Relaxed structures from a DFT study of the reaction Si2H6* → 2 SiH3* on Si-terminated CoSi2(111) precovered with 3.6 CO per nm²

They can include metastable forms and reference structures, such as a clean host or a free molecule. Learned potentials proposed many of the starting structures, and made any amorphous part.

A slab (C4Co36O4Si72), relaxed in rev-vdW-DF2 with the first 54 atoms held:
116
Lattice="11.3475 0 0 -5.6737 9.8272 0 0 0 30" pbc="T T F"
Si 0 2.184 6
Si 3.783 2.184 6
Si 7.565 2.184 6
Si -1.891 5.46 6
Si 1.891 5.46 6
Si 5.674 5.46 6
Si -3.782 8.735 6
Si 0 8.735 6
Si 3.783 8.735 6
Co 1.891 1.092 6.772
Co 5.674 1.092 6.772
Co 9.456 1.092 6.772
Co 0 4.368 6.772
Co 3.783 4.368 6.772
Co 7.565 4.368 6.772
Co -1.891 7.643 6.772
Co 1.891 7.643 6.772
Co 5.674 7.643 6.772
Si 0 0 7.544
Si 3.783 0 7.544
Si 7.565 0 7.544
Si -1.891 3.276 7.544
Si 1.891 3.276 7.544
Si 5.674 3.276 7.544
Si -3.783 6.552 7.544
Si 0 6.552 7.544
Si 3.783 6.552 7.544
Si 1.891 1.092 9.088
Si 5.674 1.092 9.088
Si 9.456 1.092 9.088
Si 0 4.368 9.088
Si 3.783 4.368 9.088
Si 7.565 4.368 9.088
Si -1.891 7.643 9.088
Si 1.891 7.643 9.088
Si 5.674 7.643 9.088
Co 0 0 9.861
Co 3.783 0 9.861
Co 7.565 0 9.861
Co -1.891 3.276 9.861
Co 1.891 3.276 9.861
Co 5.674 3.276 9.861
Co -3.783 6.552 9.861
Co 0 6.552 9.861
Co 3.783 6.552 9.861
Si 0 2.184 10.633
Si 3.783 2.184 10.633
Si 7.565 2.184 10.633
Si -1.891 5.46 10.633
Si 1.891 5.46 10.633
Si 5.674 5.46 10.633
Si -3.782 8.735 10.633
Si 0 8.735 10.633
Si 3.783 8.735 10.633
Si 3.773 6.557 12.145
Si 3.767 0.009 12.188
Si 7.564 0 12.167
Si -1.889 3.275 12.171
Si 1.883 3.297 12.161
Si 5.641 3.292 12.178
Si 0 6.552 12.167
Si 7.535 6.572 12.178
Si 5.651 9.823 12.161
Co 0.009 2.179 12.949
Co 7.551 2.191 12.909
Co -1.904 5.468 12.909
Co 0.006 8.732 12.95
Co 3.748 2.203 13.005
Co 1.898 5.478 12.992
Co 5.641 5.479 13
Co 3.77 8.721 12.992
Co -3.816 8.755 13.005
Si 5.664 1.098 13.693
Si 9.441 1.105 13.678
Si -0.019 4.374 13.678
Si 3.764 4.38 13.747
Si 7.556 4.373 13.678
Si -1.901 7.649 13.693
Si 1.877 7.652 13.716
Si 5.653 7.653 13.746
Si 1.871 1.104 13.756
Si -0.028 2.2 15.22
Si 7.564 2.211 15.171
Si -1.915 5.447 15.172
Si 0.025 8.721 15.233
Si 3.753 2.205 15.299
Si 1.844 5.492 15.261
Si 5.677 5.458 15.28
Si -3.816 8.75 15.299
Si 3.731 8.76 15.261
Co 5.656 1.1 16.006
Co 9.435 1.107 16.003
Co -0.024 4.378 16.004
Co 7.546 4.379 16.008
Co -1.908 7.655 16.006
Co 1.876 1.101 16.373
Co 3.76 4.378 16.378
Co 1.874 7.654 16.361
Co 5.652 7.658 16.378
Si 11.238 0.077 16.645
Si 1.771 3.333 16.646
Si 3.761 6.563 16.563
Si -1.807 9.779 16.65
Si 7.541 0.135 16.669
Si 5.769 3.219 16.674
Si 9.426 3.293 16.658
Si -3.687 6.498 16.674
Si -0.128 6.506 16.669
C 1.947 1.059 18.118
C 3.804 4.329 18.123
C 1.828 7.684 18.106
C 5.707 7.65 18.124
O 1.978 1.041 19.279
O 3.82 4.315 19.285
O 5.72 7.647 19.285
O 1.822 7.691 19.268
